Relaxed structures from a DFT study of N at the (11-24)[1-100] symmetric tilt grain boundary in hcp Ru

They can include metastable forms and reference structures, such as a clean host or a free molecule. Learned potentials proposed many of the starting structures, and made any amorphous part.

A periodic cell (1 N and 120 Ru atoms), relaxed in r2SCAN with the first 20 atoms held:
121
Lattice="4.6836 -6.8859 0 4.6836 6.8859 0 0 0 25.7668" pbc="T T T"
Ru 4.286 -2.728 0
Ru 2.739 0.715 0
Ru 7.423 0.715 0
Ru 4.286 4.158 0
Ru 5.076 -5.179 1.162
Ru 1.949 -1.736 1.162
Ru 6.634 -1.736 1.162
Ru 5.076 1.707 1.162
Ru 4.274 -0.718 1.78
Ru 2.751 2.725 1.78
Ru 7.434 2.725 1.78
Ru 4.275 6.168 1.78
Ru 4.274 -0.718 23.987
Ru 2.751 2.725 23.987
Ru 7.434 2.725 23.987
Ru 4.275 6.168 23.987
Ru 5.076 -5.179 24.605
Ru 1.949 -1.736 24.605
Ru 6.634 -1.736 24.605
Ru 5.076 1.707 24.605
Ru 5.043 -3.055 2.614
Ru 1.982 0.389 2.612
Ru 6.664 0.387 2.612
Ru 5.042 3.832 2.612
Ru 2.77 -1.994 3.55
Ru 4.254 -5.438 3.55
Ru 7.453 -1.997 3.553
Ru 4.255 1.447 3.551
Ru 5.072 -0.934 4.328
Ru 1.951 2.508 4.328
Ru 6.636 2.508 4.332
Ru 5.074 5.954 4.324
Ru 4.299 -3.321 5.18
Ru 2.727 0.121 5.179
Ru 7.408 0.122 5.179
Ru 4.3 3.566 5.176
Ru 5.079 -5.697 5.998
Ru 1.943 -2.253 6
Ru 6.63 -2.25 6
Ru 5.077 1.189 5.997
Ru 4.289 5.688 6.849
Ru 4.291 -1.202 6.862
Ru 2.73 2.246 6.857
Ru 7.421 2.244 6.853
Ru 5.069 -3.571 7.677
Ru 1.957 -0.134 7.675
Ru 6.634 -0.134 7.672
Ru 5.061 3.309 7.678
Ru 4.303 -5.96 8.525
Ru 2.734 -2.517 8.53
Ru 7.411 -2.523 8.539
Ru 4.286 0.936 8.504
Ru 5.11 -1.454 9.321
Ru 1.917 1.998 9.322
Ru 6.596 1.993 9.3
Ru 5.117 5.419 9.293
Ru 4.328 -3.83 10.244
Ru 2.694 -0.398 10.238
Ru 7.387 -0.37 10.178
Ru 4.322 3.025 10.247
Ru 5.088 -6.18 11.073
Ru 6.601 -2.793 11.093
Ru 1.923 -2.737 11.073
Ru 5.089 0.696 11.057
Ru 4.25 -1.72 11.722
Ru 2.749 1.677 11.723
Ru 7.414 1.733 11.693
Ru 4.32 5.191 11.691
Ru 5.032 -4.217 12.884
N 7.358 -2.25 12.883
Ru 1.913 -0.75 12.884
Ru 6.565 -0.522 12.885
Ru 5.124 2.688 12.883
Ru 4.252 -1.718 14.045
Ru 2.751 1.678 14.043
Ru 7.416 1.734 14.073
Ru 4.321 5.194 14.076
Ru 5.089 -6.178 14.695
Ru 6.603 -2.791 14.674
Ru 1.926 -2.735 14.694
Ru 5.089 0.698 14.712
Ru 4.329 -3.829 15.524
Ru 2.696 -0.397 15.53
Ru 4.322 3.027 15.52
Ru 7.389 -0.368 15.591
Ru 5.112 -1.453 16.448
Ru 1.919 1.999 16.443
Ru 6.597 1.994 16.466
Ru 5.117 5.42 16.475
Ru 4.304 -5.959 17.243
Ru 2.734 -2.516 17.237
Ru 7.412 -2.523 17.228
Ru 4.287 0.937 17.264
Ru 5.068 -3.569 18.089
Ru 1.959 -0.133 18.092
Ru 6.636 -0.134 18.096
Ru 5.06 3.311 18.088
Ru 4.292 -1.202 18.906
Ru 2.73 2.246 18.91
Ru 7.42 2.243 18.914
Ru 4.289 5.688 18.919
Ru 5.08 -5.696 19.769
Ru 1.945 -2.253 19.767
Ru 6.632 -2.25 19.767
Ru 5.078 1.191 19.77
Ru 4.302 -3.322 20.589
Ru 2.726 0.121 20.588
Ru 7.407 0.121 20.588
Ru 4.302 3.565 20.592
Ru 5.073 -0.934 21.439
Ru 1.952 2.509 21.439
Ru 6.636 2.508 21.435
Ru 5.074 5.954 21.443
Ru 4.254 -5.439 22.216
Ru 2.771 -1.995 22.218
Ru 7.454 -1.998 22.215
Ru 4.256 1.446 22.216
Ru 5.044 -3.056 23.152
Ru 1.982 0.388 23.154
Ru 6.665 0.387 23.155
Ru 5.044 3.832 23.154

A periodic cell (1 N and 120 Ru atoms), relaxed in r2SCAN with the first 20 atoms held:
121
Lattice="4.6836 -6.8859 0 4.6836 6.8859 0 0 0 25.7668" pbc="T T T"
Ru 4.286 -2.728 0
Ru 2.739 0.715 0
Ru 7.423 0.715 0
Ru 4.286 4.158 0
Ru 5.076 -5.179 1.162
Ru 1.949 -1.736 1.162
Ru 6.634 -1.736 1.162
Ru 5.076 1.707 1.162
Ru 4.274 -0.718 1.78
Ru 2.751 2.725 1.78
Ru 7.434 2.725 1.78
Ru 4.275 6.168 1.78
Ru 4.274 -0.718 23.987
Ru 2.751 2.725 23.987
Ru 7.434 2.725 23.987
Ru 4.275 6.168 23.987
Ru 5.076 -5.179 24.605
Ru 1.949 -1.736 24.605
Ru 6.634 -1.736 24.605
Ru 5.076 1.707 24.605
Ru 5.043 -3.055 2.612
Ru 1.982 0.388 2.613
Ru 6.665 0.387 2.614
Ru 5.044 3.831 2.613
Ru 4.255 -5.438 3.552
Ru 2.771 -1.994 3.553
Ru 7.454 -1.995 3.554
Ru 4.256 1.448 3.551
Ru 5.074 -0.933 4.33
Ru 1.953 2.512 4.328
Ru 6.637 2.51 4.33
Ru 5.073 5.955 4.327
Ru 4.3 -3.318 5.179
Ru 2.727 0.125 5.176
Ru 7.411 0.125 5.178
Ru 4.301 3.567 5.181
Ru 5.079 -5.693 5.996
Ru 1.944 -2.249 5.998
Ru 6.631 -2.249 6.003
Ru 5.08 1.193 5.998
Ru 4.29 -1.198 6.861
Ru 2.734 2.245 6.858
Ru 7.419 2.242 6.859
Ru 4.293 5.687 6.859
Ru 5.071 -3.574 7.673
Ru 1.956 -0.128 7.677
Ru 6.641 -0.133 7.683
Ru 5.067 3.31 7.68
Ru 4.295 -5.956 8.528
Ru 2.728 -2.516 8.522
Ru 7.416 -2.517 8.526
Ru 4.293 0.932 8.523
Ru 5.105 -1.45 9.313
Ru 1.917 1.99 9.31
Ru 6.605 1.99 9.305
Ru 5.11 5.441 9.317
Ru 4.299 -3.829 10.203
Ru 2.689 -0.397 10.222
Ru 4.348 3.066 10.239
Ru 7.389 -0.41 10.25
Ru 5.082 -6.183 11.063
Ru 1.942 -2.731 11.099
Ru 6.63 -2.729 11.117
Ru 5.08 0.718 11.074
Ru 4.259 -1.669 11.705
Ru 2.798 1.679 11.682
Ru 7.41 1.709 11.691
Ru 4.305 5.186 11.729
Ru 4.744 -4.01 12.883
N 6.646 -3.698 12.884
Ru 1.966 -0.683 12.884
Ru 6.614 -0.656 12.883
Ru 5.125 2.709 12.883
Ru 4.305 5.187 14.038
Ru 4.26 -1.668 14.062
Ru 2.8 1.679 14.085
Ru 7.411 1.709 14.075
Ru 5.081 -6.182 14.705
Ru 1.945 -2.73 14.667
Ru 6.632 -2.727 14.65
Ru 5.08 0.719 14.694
Ru 2.69 -0.397 15.545
Ru 7.39 -0.409 15.517
Ru 4.348 3.067 15.528
Ru 4.298 -3.827 15.565
Ru 5.11 5.443 16.45
Ru 5.106 -1.448 16.455
Ru 1.918 1.992 16.456
Ru 6.606 1.992 16.461
Ru 4.295 -5.956 17.24
Ru 2.728 -2.516 17.245
Ru 7.417 -2.516 17.242
Ru 4.293 0.933 17.245
Ru 5.07 -3.573 18.092
Ru 1.957 -0.127 18.089
Ru 6.643 -0.132 18.083
Ru 5.066 3.312 18.085
Ru 4.291 -1.198 18.907
Ru 2.733 2.246 18.909
Ru 7.419 2.242 18.908
Ru 4.293 5.687 18.908
Ru 5.079 -5.691 19.771
Ru 1.946 -2.249 19.769
Ru 6.633 -2.249 19.764
Ru 5.081 1.193 19.769
Ru 4.302 -3.318 20.59
Ru 2.726 0.125 20.591
Ru 7.409 0.125 20.589
Ru 4.303 3.567 20.588
Ru 5.075 -0.933 21.437
Ru 1.954 2.512 21.438
Ru 6.638 2.511 21.437
Ru 5.074 5.954 21.438
Ru 4.256 -5.439 22.215
Ru 2.771 -1.995 22.215
Ru 7.454 -1.996 22.214
Ru 4.256 1.448 22.215
Ru 5.045 -3.055 23.154
Ru 1.981 0.388 23.154
Ru 6.665 0.388 23.154
Ru 5.044 3.831 23.153

A periodic cell (1 N and 120 Ru atoms), relaxed in r2SCAN with the first 20 atoms held:
121
Lattice="4.6836 -6.8859 0 4.6836 6.8859 0 0 0 25.7668" pbc="T T T"
Ru 4.286 -2.728 0
Ru 2.739 0.715 0
Ru 7.423 0.715 0
Ru 4.286 4.158 0
Ru 5.076 -5.179 1.162
Ru 1.949 -1.736 1.162
Ru 6.634 -1.736 1.162
Ru 5.076 1.707 1.162
Ru 4.274 -0.718 1.78
Ru 2.751 2.725 1.78
Ru 7.434 2.725 1.78
Ru 4.275 6.168 1.78
Ru 4.274 -0.718 23.987
Ru 2.751 2.725 23.987
Ru 7.434 2.725 23.987
Ru 4.275 6.168 23.987
Ru 5.076 -5.179 24.605
Ru 1.949 -1.736 24.605
Ru 6.634 -1.736 24.605
Ru 5.076 1.707 24.605
Ru 5.043 -3.054 2.61
Ru 1.982 0.388 2.611
Ru 6.666 0.388 2.611
Ru 5.043 3.831 2.611
Ru 4.254 -5.439 3.548
Ru 2.771 -1.994 3.55
Ru 7.453 -1.993 3.55
Ru 4.254 1.448 3.549
Ru 5.074 -0.93 4.325
Ru 1.953 2.512 4.325
Ru 6.634 2.512 4.322
Ru 5.072 5.955 4.323
Ru 4.3 -3.316 5.174
Ru 2.724 0.124 5.173
Ru 7.408 0.124 5.174
Ru 4.299 3.568 5.174
Ru 5.08 -5.692 5.99
Ru 6.629 -2.25 5.998
Ru 1.945 -2.25 5.995
Ru 5.078 1.195 5.994
Ru 7.412 2.25 6.844
Ru 4.289 -1.201 6.853
Ru 2.739 2.246 6.851
Ru 4.294 5.687 6.858
Ru 5.067 -3.576 7.672
Ru 1.956 -0.128 7.668
Ru 6.641 -0.13 7.676
Ru 5.069 3.311 7.67
Ru 4.281 -5.952 8.475
Ru 2.724 -2.515 8.523
Ru 7.421 -2.511 8.522
Ru 4.298 0.926 8.522
Ru 5.108 -1.449 9.303
Ru 1.924 1.993 9.29
Ru 6.603 1.987 9.3
Ru 5.109 5.456 9.327
Ru 4.309 -3.834 10.216
Ru 2.731 -0.398 10.203
Ru 4.338 3.043 10.239
Ru 7.401 -0.389 10.253
Ru 5.08 -6.191 11.01
Ru 1.937 -2.743 11.068
Ru 6.623 -2.722 11.055
Ru 5.097 0.703 11.071
Ru 4.3 -1.722 11.699
Ru 2.772 1.738 11.697
Ru 7.4 1.742 11.723
Ru 4.264 5.129 11.72
Ru 5.092 -4.078 12.882
Ru 2.031 -0.847 12.885
Ru 6.616 -0.739 12.885
N 1.022 0.812 12.884
Ru 5.077 2.7 12.885
Ru 7.408 1.738 14.044
Ru 4.27 5.128 14.046
Ru 4.305 -1.723 14.068
Ru 2.781 1.731 14.069
Ru 1.943 -2.745 14.699
Ru 6.629 -2.724 14.712
Ru 5.101 0.703 14.699
Ru 5.083 -6.192 14.759
Ru 7.406 -0.392 15.515
Ru 4.341 3.043 15.529
Ru 4.313 -3.835 15.551
Ru 2.735 -0.401 15.566
Ru 5.113 5.454 16.442
Ru 5.113 -1.45 16.465
Ru 1.928 1.992 16.475
Ru 6.608 1.986 16.465
Ru 2.727 -2.518 17.245
Ru 7.424 -2.513 17.246
Ru 4.301 0.925 17.247
Ru 4.285 -5.954 17.294
Ru 5.069 -3.576 18.094
Ru 1.961 -0.13 18.099
Ru 6.646 -0.131 18.092
Ru 5.071 3.31 18.095
Ru 4.292 -1.204 18.914
Ru 2.741 2.243 18.916
Ru 7.414 2.248 18.923
Ru 4.297 5.685 18.91
Ru 5.083 -5.693 19.777
Ru 1.948 -2.251 19.772
Ru 6.633 -2.252 19.769
Ru 5.082 1.194 19.773
Ru 4.304 -3.318 20.595
Ru 2.726 0.122 20.595
Ru 7.409 0.122 20.594
Ru 4.303 3.567 20.595
Ru 5.076 -0.932 21.442
Ru 1.955 2.511 21.442
Ru 6.637 2.51 21.445
Ru 5.075 5.954 21.443
Ru 4.256 -5.441 22.219
Ru 2.772 -1.995 22.218
Ru 7.455 -1.995 22.218
Ru 4.256 1.446 22.217
Ru 5.045 -3.055 23.157
Ru 1.982 0.388 23.156
Ru 6.666 0.388 23.155
Ru 5.044 3.831 23.155

A periodic cell (1 N and 120 Ru atoms), relaxed in r2SCAN with the first 20 atoms held:
121
Lattice="4.6836 -6.8859 0 4.6836 6.8859 0 0 0 25.7668" pbc="T T T"
Ru 4.286 -2.728 0
Ru 2.739 0.715 0
Ru 7.423 0.715 0
Ru 4.286 4.158 0
Ru 5.076 -5.179 1.162
Ru 1.949 -1.736 1.162
Ru 6.634 -1.736 1.162
Ru 5.076 1.707 1.162
Ru 4.274 -0.718 1.78
Ru 2.751 2.725 1.78
Ru 7.434 2.725 1.78
Ru 4.275 6.168 1.78
Ru 4.274 -0.718 23.987
Ru 2.751 2.725 23.987
Ru 7.434 2.725 23.987
Ru 4.275 6.168 23.987
Ru 5.076 -5.179 24.605
Ru 1.949 -1.736 24.605
Ru 6.634 -1.736 24.605
Ru 5.076 1.707 24.605
Ru 5.043 -3.054 2.611
Ru 1.982 0.389 2.61
Ru 6.666 0.388 2.612
Ru 5.043 3.834 2.609
Ru 4.254 -5.437 3.548
Ru 2.769 -1.996 3.551
Ru 7.456 -1.994 3.551
Ru 4.257 1.45 3.552
Ru 5.073 -0.931 4.324
Ru 1.954 2.516 4.325
Ru 6.635 2.51 4.327
Ru 5.074 5.953 4.326
Ru 4.299 -3.319 5.178
Ru 2.728 0.125 5.17
Ru 7.411 0.124 5.179
Ru 4.3 3.567 5.18
Ru 5.077 -5.69 5.992
Ru 1.95 -2.247 5.998
Ru 6.631 -2.247 5.996
Ru 5.082 1.198 5.996
Ru 4.292 -1.194 6.852
Ru 2.741 2.243 6.854
Ru 7.422 2.241 6.851
Ru 4.29 5.691 6.859
Ru 1.95 -0.117 7.643
Ru 5.061 -3.571 7.67
Ru 6.645 -0.129 7.677
Ru 5.071 3.315 7.678
Ru 4.289 -5.964 8.523
Ru 2.738 -2.498 8.539
Ru 7.42 -2.513 8.537
Ru 4.306 0.935 8.526
Ru 5.129 -1.464 9.286
Ru 1.908 2 9.285
Ru 6.613 2.021 9.308
Ru 5.123 5.442 9.314
Ru 4.325 -3.845 10.238
Ru 2.675 -0.421 10.173
Ru 4.336 3.075 10.239
Ru 7.378 -0.375 10.252
Ru 5.063 -6.175 11.068
Ru 1.913 -2.78 11.076
Ru 6.623 -2.702 11.076
Ru 5.148 0.723 11.118
Ru 4.354 -1.796 11.732
Ru 7.43 1.726 11.729
Ru 2.691 1.81 11.706
Ru 4.298 5.184 11.73
N 3.468 -0.061 11.95
Ru 5.103 -4.159 12.849
Ru 6.642 -0.732 12.921
Ru 5.081 2.741 12.929
Ru 1.957 -0.696 12.999
Ru 4.283 -1.741 14.103
Ru 7.415 1.734 14.061
Ru 2.725 1.762 14.083
Ru 4.251 5.155 14.065
Ru 5.08 -6.192 14.7
Ru 1.918 -2.731 14.681
Ru 6.608 -2.731 14.712
Ru 5.093 0.713 14.707
Ru 4.323 -3.842 15.52
Ru 7.38 -0.392 15.526
Ru 4.328 3.044 15.537
Ru 2.71 -0.388 15.551
Ru 5.107 -1.45 16.475
Ru 1.905 1.988 16.467
Ru 6.596 1.989 16.467
Ru 5.101 5.436 16.455
Ru 4.288 -5.96 17.242
Ru 2.725 -2.518 17.238
Ru 7.412 -2.517 17.247
Ru 4.294 0.929 17.245
Ru 5.06 -3.572 18.095
Ru 1.954 -0.132 18.093
Ru 6.642 -0.129 18.093
Ru 5.066 3.314 18.092
Ru 4.283 -1.202 18.913
Ru 2.732 2.242 18.912
Ru 7.418 2.241 18.912
Ru 4.289 5.684 18.909
Ru 5.077 -5.69 19.773
Ru 6.628 -2.25 19.773
Ru 1.946 -2.248 19.774
Ru 5.078 1.194 19.773
Ru 4.299 -3.32 20.592
Ru 2.721 0.123 20.592
Ru 7.406 0.122 20.59
Ru 4.3 3.566 20.591
Ru 5.072 -0.933 21.442
Ru 1.952 2.51 21.441
Ru 6.635 2.511 21.442
Ru 5.072 5.952 21.441
Ru 4.255 -5.442 22.215
Ru 2.769 -1.998 22.217
Ru 7.453 -1.998 22.216
Ru 4.254 1.445 22.216
Ru 5.044 -3.055 23.156
Ru 1.981 0.388 23.157
Ru 6.665 0.388 23.156
Ru 5.044 3.83 23.155

A periodic cell (1 N and 119 Ru atoms), relaxed in r2SCAN with the first 20 atoms held:
120
Lattice="4.6836 -6.8859 0 4.6836 6.8859 0 0 0 25.7668" pbc="T T T"
Ru 4.286 -2.728 0
Ru 2.739 0.715 0
Ru 7.423 0.715 0
Ru 4.286 4.158 0
Ru 5.076 -5.179 1.162
Ru 1.949 -1.736 1.162
Ru 6.634 -1.736 1.162
Ru 5.076 1.707 1.162
Ru 4.274 -0.718 1.78
Ru 2.751 2.725 1.78
Ru 7.434 2.725 1.78
Ru 4.275 6.168 1.78
Ru 4.274 -0.718 23.987
Ru 2.751 2.725 23.987
Ru 7.434 2.725 23.987
Ru 4.275 6.168 23.987
Ru 5.076 -5.179 24.605
Ru 1.949 -1.736 24.605
Ru 6.634 -1.736 24.605
Ru 5.076 1.707 24.605
Ru 5.045 -3.054 2.624
Ru 1.982 0.39 2.624
Ru 6.666 0.391 2.62
Ru 5.045 3.834 2.625
Ru 4.258 -5.435 3.563
Ru 2.772 -1.995 3.567
Ru 7.457 -1.992 3.568
Ru 4.26 1.448 3.569
Ru 5.077 -0.933 4.344
Ru 1.956 2.51 4.35
Ru 6.639 2.513 4.348
Ru 5.076 5.956 4.344
Ru 4.306 -3.315 5.204
Ru 2.731 0.128 5.203
Ru 7.414 0.122 5.203
Ru 4.301 3.562 5.213
Ru 5.081 -5.693 6.027
Ru 1.954 -2.245 6.022
Ru 6.636 -2.244 6.027
Ru 5.087 1.198 6.027
Ru 4.3 -1.201 6.893
Ru 2.736 2.245 6.906
Ru 7.431 2.249 6.885
Ru 4.29 5.69 6.886
Ru 5.085 -3.577 7.712
Ru 1.956 -0.124 7.708
Ru 6.661 -0.127 7.713
Ru 5.068 3.315 7.712
Ru 4.303 -5.961 8.586
Ru 2.733 -2.493 8.574
Ru 7.429 -2.52 8.596
Ru 4.299 0.925 8.577
Ru 5.141 -1.452 9.341
Ru 6.604 1.999 9.329
Ru 5.112 5.447 9.342
Ru 1.97 2.008 9.386
Ru 4.304 -3.809 10.239
Ru 2.718 -0.396 10.24
Ru 7.346 -0.371 10.288
Ru 4.306 3.054 10.268
Ru 1.92 -2.726 11.113
Ru 5.078 0.719 11.127
Ru 5.185 -6.121 11.176
Ru 6.662 -2.875 11.2
Ru 4.274 -1.669 11.712
Ru 7.403 1.75 11.716
Ru 4.277 5.187 11.705
N 1.771 2.133 12.014
Ru 4.903 -4.079 12.924
Ru 1.955 -0.743 12.912
Ru 6.606 -0.716 12.887
Ru 5.079 2.743 12.889
Ru 2.722 1.722 13.719
Ru 4.262 5.163 14.025
Ru 4.26 -1.679 14.051
Ru 7.368 1.737 14.054
Ru 5.05 0.727 14.636
Ru 5.027 -6.196 14.651
Ru 1.912 -2.722 14.653
Ru 6.609 -2.719 14.683
Ru 4.255 3.028 15.445
Ru 4.289 -3.83 15.506
Ru 2.673 -0.362 15.475
Ru 7.363 -0.387 15.48
Ru 1.928 1.996 16.298
Ru 5.088 -1.439 16.439
Ru 6.572 2.003 16.439
Ru 5.081 5.439 16.419
Ru 4.281 -5.955 17.195
Ru 2.708 -2.505 17.199
Ru 7.396 -2.514 17.201
Ru 4.273 0.934 17.194
Ru 1.939 -0.122 18.04
Ru 5.064 -3.57 18.057
Ru 6.632 -0.122 18.064
Ru 5.042 3.32 18.05
Ru 2.713 2.247 18.848
Ru 4.273 -1.198 18.878
Ru 7.41 2.249 18.879
Ru 4.274 5.691 18.877
Ru 5.067 -5.684 19.744
Ru 1.934 -2.24 19.741
Ru 6.621 -2.245 19.742
Ru 5.065 1.198 19.741
Ru 4.293 -3.316 20.567
Ru 2.714 0.129 20.559
Ru 7.398 0.127 20.566
Ru 4.288 3.565 20.561
Ru 5.065 -0.928 21.422
Ru 1.946 2.512 21.416
Ru 6.629 2.516 21.423
Ru 5.064 5.955 21.42
Ru 4.251 -5.437 22.199
Ru 2.763 -1.993 22.198
Ru 7.447 -1.995 22.198
Ru 4.249 1.448 22.198
Ru 5.043 -3.055 23.144
Ru 1.978 0.39 23.144
Ru 6.661 0.389 23.145
Ru 5.04 3.834 23.143

A periodic cell (1 N and 120 Ru atoms), relaxed in r2SCAN with the first 20 atoms held:
121
Lattice="4.6836 -6.8859 0 4.6836 6.8859 0 0 0 25.7668" pbc="T T T"
Ru 4.286 -2.728 0
Ru 2.739 0.715 0
Ru 7.423 0.715 0
Ru 4.286 4.158 0
Ru 5.076 -5.179 1.162
Ru 1.949 -1.736 1.162
Ru 6.634 -1.736 1.162
Ru 5.076 1.707 1.162
Ru 4.274 -0.718 1.78
Ru 2.751 2.725 1.78
Ru 7.434 2.725 1.78
Ru 4.275 6.168 1.78
Ru 4.274 -0.718 23.987
Ru 2.751 2.725 23.987
Ru 7.434 2.725 23.987
Ru 4.275 6.168 23.987
Ru 5.076 -5.179 24.605
Ru 1.949 -1.736 24.605
Ru 6.634 -1.736 24.605
Ru 5.076 1.707 24.605
Ru 5.041 -3.055 2.61
Ru 1.98 0.389 2.611
Ru 6.665 0.388 2.609
Ru 5.041 3.833 2.609
Ru 4.251 -5.437 3.545
Ru 2.766 -1.996 3.548
Ru 7.452 -1.997 3.547
Ru 4.252 1.449 3.55
Ru 5.07 -0.933 4.323
Ru 1.947 2.511 4.324
Ru 6.628 2.511 4.324
Ru 5.069 5.954 4.322
Ru 4.293 -3.318 5.172
Ru 2.721 0.121 5.173
Ru 7.403 0.125 5.168
Ru 4.293 3.563 5.174
Ru 5.074 -5.695 5.986
Ru 1.936 -2.251 5.996
Ru 6.625 -2.25 5.988
Ru 5.071 1.191 5.998
Ru 4.281 -1.196 6.846
Ru 7.412 2.242 6.846
Ru 4.278 5.684 6.843
Ru 2.72 2.24 6.855
Ru 5.057 -3.566 7.676
Ru 1.946 -0.138 7.668
Ru 6.632 -0.13 7.661
Ru 5.051 3.308 7.684
Ru 4.298 -5.949 8.511
Ru 2.732 -2.52 8.513
Ru 7.407 -2.526 8.496
Ru 4.273 0.931 8.521
Ru 5.052 -1.468 9.27
Ru 1.907 2.004 9.329
Ru 6.605 2.004 9.293
Ru 5.077 5.454 9.284
Ru 4.291 -3.868 10.217
Ru 2.656 -0.392 10.223
Ru 7.455 -0.368 10.185
Ru 4.278 3.075 10.241
Ru 6.663 -2.835 11.045
Ru 1.885 -2.745 11.038
Ru 5.073 -6.183 11.089
Ru 5.045 0.747 11.103
N 5.93 -1.03 11.392
Ru 2.755 1.684 11.734
Ru 7.407 1.783 11.726
Ru 4.34 5.183 11.73
Ru 4.147 -1.779 11.771
Ru 5.057 -4.198 12.9
Ru 1.92 -0.739 12.859
Ru 5.088 2.729 12.883
Ru 6.744 -0.639 13.08
Ru 4.295 -1.719 14.076
Ru 2.738 1.731 14.059
Ru 7.438 1.709 14.068
Ru 4.274 5.179 14.073
Ru 5.095 -6.178 14.705
Ru 1.945 -2.735 14.698
Ru 6.628 -2.735 14.725
Ru 5.093 0.711 14.72
Ru 4.332 -3.838 15.529
Ru 2.711 -0.392 15.521
Ru 4.334 3.049 15.514
Ru 7.422 -0.388 15.636
Ru 5.126 -1.445 16.476
Ru 1.927 1.994 16.466
Ru 6.613 1.997 16.463
Ru 5.122 5.434 16.465
Ru 2.743 -2.519 17.242
Ru 4.297 0.923 17.243
Ru 4.314 -5.955 17.254
Ru 7.424 -2.522 17.255
Ru 5.075 -3.57 18.098
Ru 1.97 -0.131 18.096
Ru 6.645 -0.128 18.12
Ru 5.075 3.312 18.092
Ru 4.295 -1.199 18.917
Ru 2.744 2.241 18.916
Ru 7.428 2.244 18.916
Ru 4.299 5.683 18.914
Ru 5.088 -5.693 19.777
Ru 1.952 -2.248 19.773
Ru 6.638 -2.25 19.781
Ru 5.083 1.196 19.775
Ru 4.308 -3.32 20.595
Ru 2.728 0.122 20.593
Ru 7.415 0.125 20.6
Ru 4.306 3.566 20.595
Ru 5.078 -0.932 21.445
Ru 1.958 2.512 21.445
Ru 6.64 2.512 21.444
Ru 5.078 5.954 21.445
Ru 4.259 -5.439 22.219
Ru 2.774 -1.997 22.217
Ru 7.458 -1.997 22.22
Ru 4.258 1.444 22.217
Ru 5.046 -3.055 23.156
Ru 1.983 0.388 23.157
Ru 6.667 0.389 23.159
Ru 5.046 3.83 23.156

A slab (1 N and 120 Ru atoms, net moment 5.7 μB), relaxed in r2SCAN with the first 20 atoms held:
121
Lattice="4.6836 -6.8859 0 4.6836 6.8859 0 0 0 37.31" pbc="T T F"
Ru 4.282 -0.715 16.455
Ru 2.748 2.728 16.455
Ru 7.431 2.728 16.455
Ru 4.282 6.171 16.455
Ru 5.079 -5.176 17.073
Ru 1.951 -1.733 17.073
Ru 6.635 -1.733 17.073
Ru 5.079 1.71 17.073
Ru 4.288 -2.728 18.237
Ru 2.741 0.715 18.237
Ru 7.425 0.715 18.237
Ru 4.289 4.158 18.237
Ru 5.077 -5.18 19.399
Ru 1.953 -1.737 19.399
Ru 6.638 -1.737 19.399
Ru 5.076 1.706 19.399
Ru 4.279 -0.718 20.015
Ru 2.751 2.725 20.015
Ru 7.434 2.725 20.015
Ru 4.279 6.168 20.015
Ru 4.287 -1.722 6.493
Ru 2.744 1.72 6.493
Ru 7.427 1.72 6.493
Ru 4.287 5.164 6.493
Ru 5.06 -6.205 7.265
Ru 1.97 -2.763 7.265
Ru 6.654 -2.763 7.265
Ru 5.059 0.68 7.265
Ru 4.314 -3.807 7.982
Ru 2.715 -0.365 7.981
Ru 7.399 -0.365 7.981
Ru 4.314 3.079 7.982
Ru 5.087 -1.439 8.863
Ru 1.944 2.005 8.863
Ru 6.628 2.005 8.863
Ru 5.087 5.447 8.863
Ru 4.294 -5.95 9.701
Ru 2.736 -2.507 9.7
Ru 7.42 -2.507 9.7
Ru 4.294 0.936 9.701
Ru 5.073 -3.573 10.541
Ru 1.957 -0.13 10.541
Ru 6.641 -0.13 10.541
Ru 5.073 3.312 10.541
Ru 4.295 -1.191 11.364
Ru 2.735 2.251 11.364
Ru 7.418 2.251 11.364
Ru 4.295 5.695 11.364
Ru 5.087 -5.691 12.215
Ru 1.944 -2.248 12.215
Ru 6.628 -2.248 12.215
Ru 5.087 1.194 12.214
Ru 4.302 -3.311 13.053
Ru 2.728 0.132 13.053
Ru 7.412 0.132 13.053
Ru 4.302 3.574 13.053
Ru 5.075 -0.923 13.898
Ru 1.955 2.52 13.898
Ru 6.639 2.52 13.898
Ru 5.075 5.963 13.898
Ru 4.259 -5.429 14.676
Ru 2.771 -1.987 14.677
Ru 7.454 -1.986 14.677
Ru 4.259 1.457 14.676
Ru 5.048 -3.056 15.612
Ru 1.982 0.387 15.612
Ru 6.666 0.386 15.612
Ru 5.048 3.83 15.612
Ru 5.047 -3.054 20.855
Ru 1.984 0.389 20.855
Ru 6.668 0.387 20.854
Ru 5.047 3.83 20.856
Ru 4.258 -5.439 21.796
Ru 2.77 -1.994 21.797
Ru 7.454 -1.994 21.798
Ru 4.259 1.447 21.796
Ru 5.075 -0.931 22.575
Ru 1.956 2.511 22.576
Ru 6.639 2.513 22.573
Ru 5.074 5.955 22.577
Ru 4.303 -3.316 23.425
Ru 2.727 0.124 23.428
Ru 7.408 0.125 23.427
Ru 4.302 3.568 23.422
Ru 5.085 -5.684 24.239
Ru 1.945 -2.239 24.244
Ru 6.63 -2.242 24.246
Ru 5.083 1.203 24.245
Ru 4.294 -1.2 25.116
Ru 2.734 2.244 25.108
Ru 7.418 2.246 25.107
Ru 4.293 5.684 25.113
Ru 5.078 -3.576 25.933
Ru 1.959 -0.138 25.946
Ru 6.632 -0.134 25.942
Ru 5.075 3.299 25.932
Ru 4.295 -5.964 26.751
Ru 2.735 -2.516 26.781
Ru 7.408 -2.516 26.787
Ru 4.297 0.925 26.766
Ru 5.07 -1.446 27.628
Ru 1.964 2.01 27.59
Ru 6.634 2.005 27.608
Ru 5.085 5.435 27.599
Ru 4.3 3.07 28.449
Ru 4.289 -3.822 28.468
Ru 2.737 -0.408 28.479
Ru 7.432 -0.399 28.451
Ru 5.026 -6.208 29.201
Ru 1.98 -2.766 29.321
Ru 6.616 -2.734 29.334
Ru 5.043 0.697 29.296
Ru 4.322 5.186 30.041
Ru 4.304 -1.685 30.059
Ru 2.77 1.757 30.085
Ru 7.434 1.763 30.09
Ru 6.616 -0.621 30.813
Ru 5.126 2.771 30.815
Ru 5.046 -4.335 30.914
Ru 1.823 -0.52 30.895
N 1.588 1.254 31.606
